Relaxed structures: amorphous As7S71Se22

A learned potential made each cell by melting and quenching, and DFT then relaxed it at 0 K.

A cell of the glass, with its volume free (As6S70Se22), relaxed in r2SCAN+rVV10:
98
Lattice="14.0251 0 0 0 14.0251 0 0 0 14.0251" pbc="T T T"
S 4.148 4.298 0.607
Se 1.238 10.697 0.642
S 4.597 0.053 0.91
Se 12.56 5.581 1.121
S 6.014 4.84 1.238
Se 6.761 11.437 1.228
Se 0.902 3.308 1.387
S 8.518 7.511 1.357
Se 10.818 10.092 1.527
S 14.023 7.032 1.783
S 8.557 12.656 2.016
S 12.829 0.105 2.122
S 2.168 1.763 2.331
S 10.254 8.114 2.258
S 7.016 8.389 2.472
S 1.338 12.082 2.48
S 5.449 0.684 2.667
S 13.362 12.233 2.757
Se 10.027 3.976 2.94
S 9.708 11.405 3.027
S 4.346 10.532 3.23
S 13.325 8.267 3.287
S 3.216 6.186 3.394
S 9.369 1.927 3.478
S 12.939 1.278 3.779
S 2.663 9.618 4.054
S 4.361 13.761 4.134
As 1.158 1.292 4.286
S 11.766 4.217 4.29
Se 4.229 4.536 4.337
S 6.956 7.463 4.292
S 5.161 11.917 4.533
S 7.709 1.896 4.678
As 13.735 6.799 4.969
Se 3.246 7.775 5.04
S 0.993 3.424 5.131
S 8.422 8.329 5.468
Se 11.528 5.969 5.632
S 2.81 3.78 5.94
S 7.843 10.237 5.955
S 11.23 12.848 6.096
Se 13.454 12.451 6.16
S 8.212 2.041 6.663
S 13.85 8.224 6.768
Se 6.509 4.702 7.028
S 11.56 2.192 7.108
S 4.88 9.759 7.166
S 5.859 6.747 7.387
S 8.587 0.205 7.451
S 2.443 0.714 7.593
S 3.65 11.298 7.606
S 1.231 7.139 7.744
S 6.84 10.202 7.743
As 10.891 0.158 7.872
Se 10.55 9.307 8.104
Se 14.014 5.264 8.235
S 0.02 12.543 8.262
S 0.685 0.453 8.609
Se 4.245 0.327 8.79
S 12.314 2.836 8.913
S 7.753 4.587 8.87
Se 9.833 11.349 9.13
Se 4.664 6.366 9.198
S 1.57 4.16 9.251
Se 2.657 10.257 9.402
S 11.148 4.338 9.7
S 11.526 8.314 9.747
Se 4.507 2.454 9.903
S 13.339 9.399 9.896
As 6.354 5.256 10.541
Se 0.739 7.943 10.624
S 1.877 11.757 10.786
S 9.823 3.534 11.024
As 8.826 10.314 11.048
S 7.787 6.979 11.056
S 5.581 9.343 11.183
S 6.7 11.111 11.171
As 1.067 4.511 11.449
Se 12.048 13.82 11.737
S 3.063 5.648 11.8
S 4.854 1.808 11.943
S 6.971 1.716 11.977
S 1.618 2.426 12.166
S 3.234 12.234 12.238
S 6.577 8.012 12.361
S 9.287 11.96 12.556
S 11.076 3.2 12.687
S 11.321 12.027 12.772
S 0.488 8.195 12.892
Se 11.529 6.57 13.127
S 12.531 8.488 13.175
Se 10.76 1.169 13.277
S 0.199 2.225 13.631
S 3.16 10.724 13.661
S 7.477 2.279 13.841
S 3.173 5.93 13.816
S 7.467 4.363 13.885
S 6.116 13.051 13.963

A cell of the glass, with its volume free (As8S72Se22), relaxed in r2SCAN+rVV10:
102
Lattice="14.0829 0 0 0 14.0829 0 0 0 14.0829" pbc="T T T"
S 1.93 4.956 0.105
S 1.004 6.78 0.097
S 2.435 8.268 0.068
S 4.193 11.007 0.603
S 7.831 1.668 0.8
Se 7.709 8.959 0.759
S 9.926 5.917 1.041
As 13.152 0.62 1.315
As 7.881 6.74 1.744
S 7.083 12.68 1.739
S 8.613 14.06 1.667
S 11.401 1.668 1.87
As 4.602 2.487 1.854
S 12.761 5.23 1.897
S 4.719 6.878 1.972
S 6.864 2.803 2.207
As 2.86 8.215 2.286
S 0.809 1.772 2.414
S 3.673 10.371 2.466
Se 13.093 12.54 2.563
S 4.139 0.484 2.855
As 10.924 6.257 3.006
S 11.719 8.492 3.081
S 13.724 8.466 3.053
S 0.105 4.885 3.287
S 8.74 7.576 3.593
S 3.921 3.793 3.652
As 11.088 13.161 3.692
Se 5.078 5.668 3.773
S 14.031 2.906 3.863
Se 6.67 12.352 3.857
Se 5.486 0.239 4.544
S 9.057 4.432 4.456
S 10.066 11.335 4.532
Se 10.428 2.705 4.556
S 8.816 1.171 4.794
S 1.701 13.571 4.921
S 14.046 8.403 5.165
S 12.345 0.012 5.396
S 3.223 9.488 5.441
S 7.382 3.788 5.586
Se 1.909 7.677 5.757
Se 11.245 10.093 5.927
S 0.969 11.951 5.964
S 2.595 0.789 6.189
Se 7.44 8.899 6.273
S 8.101 2.114 6.472
As 10.426 6.892 6.72
S 2.604 10.943 6.716
Se 1.205 2.383 7.02
S 11.293 0.085 7.136
S 4.104 4.779 7.444
Se 7.021 10.878 7.386
S 11.636 3.816 7.687
S 8.509 7.564 7.723
S 9.933 4.932 7.861
S 13.48 6.401 7.906
S 10.662 11.02 7.859
Se 4.535 6.858 8.024
S 5.855 0.084 8.135
S 12.032 12.509 8.116
S 11.988 7.808 8.17
S 5.15 10.283 8.571
Se 6.699 3.294 9.032
S 4.466 3.575 9.035
S 12.961 4.744 8.975
S 4.245 13.369 9.127
S 1.393 2.097 9.165
S 6.907 1.144 9.543
S 2.758 6.82 9.54
S 0.982 11.379 9.537
S 13.57 1.392 9.737
S 0.702 9.381 9.65
S 5.065 11.68 10.014
S 2.428 8.482 10.554
S 7.747 9.578 10.593
S 10.738 13.494 10.807
S 10.305 6.884 10.92
Se 9.814 3.49 11.109
As 12.074 11.595 11.097
S 0.234 12.229 11.254
S 6.972 7.971 11.621
S 9.029 5.48 11.675
Se 13.886 1.247 11.892
Se 9.351 10.275 11.934
S 4.456 5.565 12.007
Se 2.498 4.52 12.114
Se 12.184 6.895 12.083
S 5.983 2.57 12.266
S 3.21 0.826 12.536
S 8.258 12.204 12.46
S 9.757 13.592 12.597
Se 13.1 3.274 12.812
Se 10.832 2.789 13.111
S 5.244 0.939 13.165
S 6.123 8.705 13.323
S 11.934 11.532 13.384
Se 5.693 4.504 13.462
S 13.121 9.863 13.639
Se 2.377 11.735 13.653
S 11.905 8.233 13.85
S 2.337 13.937 14.071

A cell of the glass, with its volume free (As6S70Se22), relaxed in r2SCAN+rVV10:
98
Lattice="14.0029 0 0 0 14.0029 0 0 0 14.0029" pbc="T T T"
Se 7.642 5.804 0.241
S 8.428 12.075 0.285
S 7.424 7.984 0.543
Se 8.72 0.287 0.803
S 11.86 4.176 1.056
Se 6.51 11.667 1.138
S 2.427 5.771 1.244
S 4.946 1.424 1.371
Se 0.509 13.324 1.524
S 13.04 2.645 1.735
Se 2.278 3.586 1.752
S 4.283 6.359 1.817
S 8.885 8.529 1.87
Se 3.926 13.624 2.114
S 0.578 11.255 2.293
S 4.208 10.357 2.736
Se 10.676 4.78 2.819
S 1.948 0.273 2.886
S 11.776 9.771 2.932
S 5.574 2.5 3.001
S 0.456 3.453 2.97
Se 9.185 2.958 3.091
S 7.228 11.593 3.318
S 13.465 6.93 3.532
S 4.215 7.068 3.749
S 8.064 8.417 3.74
Se 2.913 8.854 3.691
S 13.121 11.107 3.737
S 6.77 1.093 3.911
S 10.407 1.362 3.933
S 11.848 8.052 4.061
S 8.294 6.484 4.46
As 5.507 10.79 4.533
S 0.741 7.284 5.184
S 4.495 12.707 5.404
Se 2.02 5.539 5.509
Se 9.955 11.8 5.542
S 12.638 3.249 5.701
S 9.85 1.181 5.981
As 6.494 1.396 6.177
S 7.204 3.576 6.262
S 4.347 2.059 6.517
Se 9.209 6.766 6.453
Se 1.65 10.61 6.462
S 10.943 13.58 6.479
S 0.348 2.73 6.695
Se 11.458 6.201 6.729
As 5.088 4.218 6.809
Se 7.986 11.655 6.788
S 11.312 3.993 7.053
S 13.549 10.569 7.142
S 1.239 4.459 7.307
S 6.109 7.098 7.284
S 4.656 12.22 7.389
Se 4.35 8.482 7.541
S 1.502 13.802 7.976
S 8.297 9.854 8.094
As 2.598 11.843 8.324
S 2.715 7.303 8.382
S 13.376 9.266 8.719
S 5.209 4.305 9.111
S 9.906 10.171 9.251
Se 2.714 0.923 9.412
Se 7.318 1.995 9.542
As 6.045 6.408 9.458
S 8.59 0.214 9.624
S 8.336 6.09 9.586
Se 13.676 5.787 10.065
S 12.802 3.762 10.177
S 10.431 0.902 10.321
S 0.171 10.237 10.297
S 2.647 7.681 10.446
S 6.046 11.01 10.381
S 12.806 11.87 10.592
S 8.688 4.769 11.106
As 9.133 11.13 11.236
S 1.761 0.608 11.43
S 2.759 5.899 11.37
S 12.473 7.024 11.43
S 7.288 9.816 11.501
S 4.971 12.26 11.62
S 6.683 1.667 11.742
S 3.069 11.514 11.782
S 4.77 2.216 11.966
S 10.078 1.899 12.06
S 1.45 2.473 12.158
Se 13.301 2.939 12.161
Se 4.896 5.788 12.286
S 10.726 9.897 12.383
S 13.021 12.366 12.464
S 9.348 5.679 12.806
S 4.662 3.843 13.25
S 13.332 6.992 13.337
Se 2.465 8.637 13.648
S 11.538 11.189 13.647
S 10.536 0.766 13.733
S 2.852 10.775 13.709
S 0.153 8.752 13.806

A cell of the glass, with its volume free (As8S72Se22), relaxed in r2SCAN+rVV10:
102
Lattice="14.1819 0 0 0 14.1819 0 0 0 14.1819" pbc="T T T"
S 12.296 10.317 0.041
S 7.179 6.131 0.114
As 10.23 5.102 0.229
S 5.644 11.426 0.172
S 7.805 0.21 0.287
S 9.033 7.038 0.301
S 3.381 7.94 0.291
S 9.003 11.217 0.305
S 0.967 12.31 0.33
S 3.493 0.509 0.489
Se 14.159 7.913 1.165
As 11.75 8.378 1.183
S 2.053 1.924 1.278
As 10.671 2.211 1.297
S 2.737 3.777 1.344
S 7.215 3.096 1.523
Se 2.76 12.969 1.582
Se 8.309 12.693 1.666
As 13.419 4.573 1.765
S 6.794 5.094 1.839
S 11.398 5.567 2.15
Se 4.973 10.505 2.288
S 8.845 2.59 2.644
S 0.404 6.335 2.624
S 11.491 0.738 2.849
S 13.443 1.37 2.788
Se 6.78 9.335 2.878
S 10.958 9.507 3.045
Se 13.591 11.857 3.19
S 4.139 6.361 3.387
Se 1.099 10.316 3.355
S 13.564 3.231 3.647
Se 4.726 0.743 3.697
S 9.745 8.144 3.99
S 6.688 0.034 4.186
S 7.884 10.809 4.42
S 4.72 4.881 4.592
S 3.439 7.907 4.599
Se 2.921 3.464 4.815
S 2.534 11.19 4.997
S 12.395 11.63 5.087
Se 6.383 12.124 5.144
S 1.999 13.052 5.426
S 13.438 7.779 5.513
S 3.966 1.787 5.629
S 13.34 5.753 5.59
S 5.16 8.206 5.742
Se 10.76 1.942 5.847
S 10.236 8.548 6.054
S 12.971 13.328 6.068
Se 11.177 5.365 6.194
S 8.523 8.185 7.017
S 0.578 12.934 6.964
Se 9.988 0.339 7.287
S 11.367 3.561 7.349
S 14.072 8.488 7.363
S 8.432 6.121 7.525
S 7.819 0.964 7.606
S 4.504 8.031 7.645
S 4.892 13.383 7.58
S 4.481 10.119 8.038
Se 3.11 4.14 8.413
S 1.126 5.429 8.399
As 7.021 13.133 8.408
S 12.242 10.903 8.578
S 12.57 8.806 8.688
S 10.25 11.133 8.837
S 3.679 0.231 8.855
S 8.867 5.768 9.47
S 10.944 5.371 9.741
Se 2.366 12.856 9.704
S 6.261 2.799 9.755
As 8.476 2.511 9.911
Se 1.925 8.354 10.025
S 5.09 10.296 9.969
S 13.065 1.461 10.174
S 0.928 6.268 10.152
S 6.922 9.33 10.166
S 5.914 5.997 10.275
S 3.195 3.825 10.547
S 6.685 13.749 10.574
S 8.528 0.323 10.84
S 9.924 11.497 10.854
S 2.148 2.162 11.097
S 11.406 6.6 11.314
Se 0.039 2.891 11.399
S 12.405 0.058 11.515
As 6.251 4.115 11.627
Se 6.453 7.734 11.584
S 13.714 12.66 11.617
S 10.04 9.664 11.766
S 2.991 12.542 11.778
S 8.445 3.803 11.909
Se 1.197 9.212 12.053
S 12.005 9.482 12.372
As 1.249 13.683 12.761
S 11.985 5.484 12.911
Se 3.805 6.157 13.206
S 3.107 9.47 13.169
Se 9.74 0.874 13.722
Se 1.963 4.85 13.663
S 7.099 10.315 13.724

A cell of the glass, with its volume free (As6S70Se22), relaxed in r2SCAN+rVV10:
98
Lattice="13.9949 0 0 0 13.9949 0 0 0 13.9949" pbc="T T T"
Se 4.057 4.071 0.6
S 3.374 6.14 0.692
S 13.12 7.185 0.758
S 1.691 9.937 0.809
As 10.524 3.392 1.542
S 7.269 10.204 1.513
S 4.856 7.286 1.564
S 12.834 3.415 1.679
S 2.649 2.883 2.046
Se 8.124 5.908 2.328
As 9.213 9.387 2.39
Se 10.69 1.297 2.739
Se 8.495 0.453 2.886
As 13.116 6.622 2.987
As 1.174 9.647 3.02
S 9.832 4.713 3.242
S 1.208 7.363 3.27
S 1.611 12.844 3.294
S 13.686 13.065 3.321
S 2.039 4.12 3.463
S 3.411 9.831 3.534
S 6.193 3.015 3.572
S 8.191 7.69 3.567
Se 4.306 7.832 3.643
Se 11.9 8.549 3.841
S 5.034 13.393 3.888
S 5.21 4.713 4.048
Se 10.538 12.259 4.066
S 9.249 10.541 4.377
S 3.809 0.927 4.824
S 12.098 3.368 4.937
Se 12.782 11.712 4.882
S 3.478 4.227 5.018
S 6.446 12.997 5.246
As 8.181 0.538 5.292
Se 7.245 2.719 5.546
S 12.072 8.185 6.013
Se 11.454 1.42 6.119
S 12.477 4.767 6.27
S 2.548 11.689 6.336
S 9.323 5.815 6.482
Se 5.976 7.092 6.631
S 0.563 4.672 6.651
S 3.871 0.63 6.765
Se 10.038 7.86 6.828
S 3.751 7.433 6.918
Se 0.809 2.54 7.035
Se 4.317 10.769 7.327
S 9.046 11.695 7.398
S 2.197 13.401 7.353
S 12.399 11.626 7.955
S 11.318 2.2 8.102
S 9.376 2.991 8.204
S 3.576 8.922 8.277
S 10.544 12.67 8.299
S 9.486 4.979 8.429
S 8.275 10.184 8.605
S 6.667 6.995 8.702
S 3.541 3.749 8.76
S 13.657 12.698 8.967
S 0.486 2.409 9.204
S 6.098 1.575 9.416
S 6.273 5.172 9.518
Se 13.133 8.557 9.673
S 7.417 0.231 9.914
Se 2.566 2.18 10.003
S 4.229 5.283 9.962
S 6.267 12.39 10.067
S 7.745 11.076 10.391
S 1.174 5.758 10.748
S 11.564 9.548 10.859
Se 2.36 11.445 10.881
Se 0.932 7.97 11.068
S 5.282 2.473 11.318
S 8.678 3.297 11.286
S 5.203 7.972 11.319
S 10.148 8.17 11.418
Se 10.493 0.179 11.721
S 10.449 2.42 11.711
As 1.342 13.341 11.992
S 4.043 10.814 12.211
S 13.183 3.818 12.388
S 6.885 7.537 12.35
S 1.11 4.753 12.472
S 3.853 8.837 12.654
S 5.898 1.397 12.861
S 6.455 5.551 13.036
S 4.864 13.596 12.979
Se 8.275 4.463 13.289
S 10.177 8.005 13.461
S 13.764 12.628 13.536
S 7.838 10.793 13.633
Se 13.844 10.444 13.711
S 8.007 12.845 13.652
S 9.993 13.414 13.734
S 13.292 2.483 13.878
Se 2.858 13.733 13.863
S 11.382 6.408 13.981

A cell of the glass, with its volume free (As8S72Se22), relaxed in r2SCAN+rVV10:
102
Lattice="14.324 0 0 0 14.324 0 0 0 14.324" pbc="T T T"
S 1.033 4.969 0.147
S 6.235 6.027 0.189
Se 12.034 7.551 0.211
Se 13.411 3.873 0.389
S 3.954 2.113 0.972
S 7.27 4.593 0.996
S 12.17 12.938 1.134
S 11.058 1.635 1.41
Se 13.087 9.31 1.392
Se 6.668 9.907 1.493
S 10.695 11.654 1.714
S 1.863 12.351 1.679
S 1.005 6.166 1.766
S 2.729 10.525 1.788
S 5.523 1.77 2.262
S 12.233 0.243 2.379
Se 9.12 1.89 2.391
S 10.275 5.005 2.61
As 13.437 3.65 2.809
S 4.85 7.532 2.781
S 11.632 10.161 2.798
S 2.866 13.649 2.942
S 8.119 9.795 3.128
S 8.763 7.81 3.151
S 1.032 4.725 3.26
S 12.134 5.483 3.28
S 4.122 5.765 3.362
S 2.333 9.619 3.611
S 9.529 3.534 3.86
S 5.094 2.667 4.051
Se 5.954 4.677 4.185
As 1.016 13.983 4.215
Se 4.372 9.143 4.294
S 1.756 1.606 5.041
S 8.24 7.025 4.952
S 13.929 11.246 5.209
S 11.967 12.178 5.678
S 1.424 7.254 5.817
S 12.638 1.09 5.903
Se 6.916 12.142 6.176
S 4.736 12.267 6.241
Se 1.06 12.495 6.201
Se 11.198 5.41 6.301
Se 10.003 7.421 6.267
S 7.623 1.485 6.422
S 7.347 9.972 6.4
S 2.482 5.623 6.456
S 14.082 3.811 6.698
As 0.325 1.618 6.832
S 12.222 13.647 6.968
S 4.802 3.019 7.271
S 1.491 8.636 7.344
S 5.865 1.297 7.5
As 13.573 8.836 7.643
S 1.25 4.693 7.798
Se 9.186 1.559 7.965
Se 5.779 4.614 8.444
S 10.912 4.608 8.364
S 7.728 9.528 8.366
As 4.152 12.237 8.487
S 3.003 14.225 8.461
S 9.123 3.711 8.604
S 9.749 9.815 8.639
S 13.663 10.665 8.976
S 12.977 7.155 9.081
S 10.021 11.79 9.107
S 6.074 12.875 9.491
Se 13.7 3.395 10.104
S 1.876 13.806 10.111
S 3.213 6.085 10.154
Se 4.17 8.075 10.19
S 4.716 4.724 10.369
Se 0.97 10.416 10.482
S 0.04 6.957 10.569
Se 8.703 6.047 10.965
Se 6.065 11.261 10.989
As 9.678 11.592 11.339
Se 10.827 2.005 11.382
S 11.992 3.866 11.437
S 12.702 13.47 11.404
S 8.984 13.753 11.381
Se 1.221 3.526 11.522
S 2.791 0.453 11.73
S 7.764 7.884 11.706
As 13.94 8.858 11.733
S 7.584 4.332 11.87
S 11.797 11.807 12.188
S 4.339 8.467 12.361
S 4.666 12.189 12.463
S 12.188 0.71 12.604
S 1.332 1.566 12.56
S 10.835 8.509 12.939
S 2.756 9.629 12.926
S 1.159 8.412 13.362
S 8.802 14.065 13.406
Se 8.613 3.609 13.606
Se 6.729 0.39 13.684
S 4.643 3.228 13.673
As 8.748 8.099 13.749
S 4.291 5.173 13.873
S 7.94 10.21 14.028
S 5.64 12.815 14.119
